Relaxed crystal structures

Ag5AuCd4 (P-1), relaxed in r2SCAN:
{"group": "P-1", "cell": {"a": 5.033, "b": 5.905, "c": 6.73, "alpha": 76.65, "beta": 74.28, "gamma": 76.59}, "sites": [["Ag", "1a", 0, 0, 0], ["Ag", "2i", 0.2031, 0.2988, 0.5993], ["Ag", "2i", 0.3995, 0.0968, 0.1999], ["Au", "1c", 0, 0.5, 0], ["Cd", "2i", 0.1978, 0.8009, 0.6069], ["Cd", "2i", 0.3932, 0.6056, 0.1976]]}

Ag5Au4Sn (P-1), relaxed in r2SCAN:
{"group": "P-1", "cell": {"a": 5.037, "b": 5.891, "c": 6.596, "alpha": 76.33, "beta": 75.07, "gamma": 74.72}, "sites": [["Ag", "1a", 0, 0, 0], ["Ag", "2i", 0.2046, 0.296, 0.5954], ["Ag", "2i", 0.4041, 0.0965, 0.2023], ["Au", "2i", 0.1986, 0.8014, 0.5991], ["Au", "2i", 0.3945, 0.6061, 0.2031], ["Sn", "1c", 0, 0.5, 0]]}

LiAu3Cd (C2/c), relaxed in r2SCAN:
{"group": "C2/c", "cell": {"a": 4.947, "b": 14.74, "c": 4.953, "beta": 107.95}, "sites": [["Li", "4e", 0, 0.1426, 0.25], ["Au", "4e", 0, 0.5533, 0.25], ["Au", "4e", 0, 0.7495, 0.25], ["Au", "4e", 0, 0.9471, 0.25], ["Cd", "4e", 0, 0.3487, 0.25]]}

Cs2AgCd (R3m), relaxed in r2SCAN:
{"group": "R3m", "cell": {"a": 5.009, "c": 30.767}, "sites": [["Cs", "3a", 0, 0, 0], ["Cs", "3a", 0, 0, 0.1668], ["Ag", "3a", 0, 0, 0.4167], ["Cd", "3a", 0, 0, 0.7501]]}

Cs2AgCd (Cmcm), relaxed in r2SCAN:
{"group": "Cmcm", "cell": {"a": 21.361, "b": 7.505, "c": 5.446}, "sites": [["Cs", "8g", 0.1305, 0.7466, 0.25], ["Ag", "4a", 0, 0, 0], ["Cd", "4c", 0, 0.3505, 0.25]]}

KAgCd (Imma), relaxed in r2SCAN:
{"group": "Imma", "cell": {"a": 6.017, "b": 6.229, "c": 8.552}, "sites": [["K", "4e", 0, 0.25, 0.6292], ["Ag", "4a", 0, 0, 0], ["Cd", "4c", 0.25, 0.25, 0.25]]}

KAgCd (Imm2), relaxed in r2SCAN:
{"group": "Imm2", "cell": {"a": 5.009, "b": 8.409, "c": 8.129}, "sites": [["K", "2a", 0, 0, 0.54], ["K", "2b", 0, 0.5, 0.4068], ["Ag", "4d", 0, 0.1725, 0.1355], ["Cd", "4d", 0, 0.3194, 0.8142]]}
